Relaxed point defects in Hf2BN (Cmcm)

Each is one defect in a periodic cell, named by the atoms that it adds and removes. Nearby atoms may have rearranged, and its site needn't be the most stable one. Unless it was free, the lattice is the bulk crystal's, which may come from another functional.

One N vacancy (B18Hf36N17), relaxed in r2SCAN:
71
Lattice="0 0 9.539 5.0027 -9.2581 0 20.0108 -18.5162 0" pbc="T T T"
N 21.63 -24.236 0.795
Hf 21.72 -22.074 0.795
B 18.351 -18.966 0.795
Hf 16.684 -17.181 0.795
N 13.389 -14.978 0.795
Hf 10.005 -12.75 0.795
Hf 13.298 -12.816 0.795
B 10.005 -9.779 0.795
B 6.663 -9.708 0.795
Hf 5.003 -7.879 0.795
Hf 8.33 -7.923 0.795
N 20.011 -22.041 2.378
Hf 16.683 -19.849 2.382
Hf 20.011 -19.841 2.374
B 15.008 -18.061 2.386
B 18.339 -18.035 2.394
Hf 11.682 -14.997 2.389
Hf 15.008 -14.959 2.379
N 11.692 -12.799 2.408
Hf 8.331 -10.591 2.382
B 6.675 -8.777 2.394
Hf 3.326 -5.739 2.389
N 3.317 -3.54 2.408
Hf 10.005 -12.824 3.938
Hf 5.003 -7.915 3.949
N 21.675 -24.234 3.976
Hf 21.678 -22.065 3.973
B 18.344 -18.981 3.977
Hf 16.669 -17.184 3.975
N 13.344 -14.976 3.976
Hf 13.341 -12.807 3.973
B 6.67 -9.723 3.977
B 10.005 -9.734 3.974
Hf 8.345 -7.926 3.975
N 5.003 -5.716 4.015
N 20.011 -22.042 5.564
Hf 16.675 -19.853 5.564
Hf 20.011 -19.837 5.564
B 15.008 -18.056 5.564
B 18.345 -18.035 5.564
Hf 11.665 -14.974 5.564
Hf 15.008 -14.962 5.564
N 11.661 -12.794 5.564
Hf 8.339 -10.595 5.564
B 6.669 -8.777 5.564
Hf 3.343 -5.716 5.564
N 3.347 -3.536 5.564
N 5.003 -5.716 7.114
N 21.675 -24.234 7.153
Hf 21.678 -22.065 7.156
B 18.344 -18.981 7.152
Hf 16.669 -17.184 7.154
N 13.344 -14.976 7.153
Hf 10.005 -12.824 7.191
Hf 13.341 -12.807 7.156
B 6.67 -9.723 7.152
B 10.005 -9.734 7.155
Hf 5.003 -7.915 7.179
Hf 8.345 -7.926 7.154
Hf 16.683 -19.849 8.747
B 15.008 -18.061 8.743
B 18.339 -18.035 8.735
Hf 11.682 -14.997 8.74
Hf 15.008 -14.959 8.75
N 11.692 -12.799 8.721
Hf 8.331 -10.591 8.747
B 6.675 -8.777 8.735
Hf 3.326 -5.739 8.74
N 3.317 -3.54 8.721
N 20.011 -22.041 8.751
Hf 20.011 -19.841 8.754
